Relaxed crystal structures

Mn3Sn (P63/mmc), relaxed in r2SCAN:
{"group": "P6_3/mmc", "cell": {"a": 5.743, "c": 4.621}, "sites": [["Mn", "6h", 0.8381, 0.6762, 0.25], ["Sn", "2c", "1/3", "2/3", 0.25]]}

Mn3Pt (P-4m2), relaxed in r2SCAN:
{"group": "P-4m2", "cell": {"a": 3.807, "c": 4.023}, "sites": [["Mn", "1a", 0, 0, 0], ["Mn", "2g", 0, 0.5, 0.4818], ["Pt", "1b", 0.5, 0.5, 0]]}

Mn3Hg (P-4m2), relaxed in r2SCAN:
{"group": "P-4m2", "cell": {"a": 4.202, "c": 3.761}, "sites": [["Mn", "1a", 0, 0, 0], ["Mn", "2g", 0, 0.5, 0.4839], ["Hg", "1b", 0.5, 0.5, 0]]}

Mn3Au (P63/mmc), relaxed in r2SCAN:
{"group": "P6_3/mmc", "cell": {"a": 5.63, "c": 4.552}, "sites": [["Mn", "6h", 0.8327, 0.6654, 0.25], ["Au", "2c", "1/3", "2/3", 0.25]]}

Mn3Au (Fm-3m), relaxed in r2SCAN:
{"group": "Fm-3m", "cell": {"a": 6.317}, "sites": [["Mn", "4a", 0, 0, 0], ["Mn", "8c", 0.25, 0.25, 0.25], ["Au", "4b", 0.5, 0.5, 0.5]]}

Mn3Au (P4/mmm), relaxed in r2SCAN:
{"group": "P4/mmm", "cell": {"a": 4.659, "c": 8.565}, "sites": [["Mn", "1a", 0, 0, 0], ["Mn", "2g", 0, 0, 0.3315], ["Mn", "2h", 0.5, 0.5, 0.3312], ["Mn", "4i", 0, 0.5, 0.1715], ["Au", "1c", 0.5, 0.5, 0], ["Au", "2e", 0, 0.5, 0.5]]}

Mn3Ag (Cmcm), relaxed in r2SCAN:
{"group": "Cmcm", "cell": {"a": 5.773, "b": 9.586, "c": 4.571}, "sites": [["Mn", "4c", 0, 0.1572, 0.25], ["Mn", "8g", 0.2471, 0.9058, 0.25], ["Ag", "4c", 0, 0.6584, 0.25]]}

Mn3Pd (P4/mmm), relaxed in r2SCAN:
{"group": "P4/mmm", "cell": {"a": 4.52, "c": 8.69}, "sites": [["Mn", "1a", 0, 0, 0], ["Mn", "2g", 0, 0, 0.3344], ["Mn", "2h", 0.5, 0.5, 0.3325], ["Mn", "4i", 0, 0.5, 0.1718], ["Pd", "1c", 0.5, 0.5, 0], ["Pd", "2e", 0, 0.5, 0.5]]}

Mn3Pd (P4/mmm), relaxed in r2SCAN:
{"group": "P4/mmm", "cell": {"a": 3.198, "c": 5.77}, "sites": [["Pd", "1a", 0, 0, 0], ["Mn", "1b", 0, 0, 0.5], ["Mn", "2h", 0.5, 0.5, 0.2481]]}
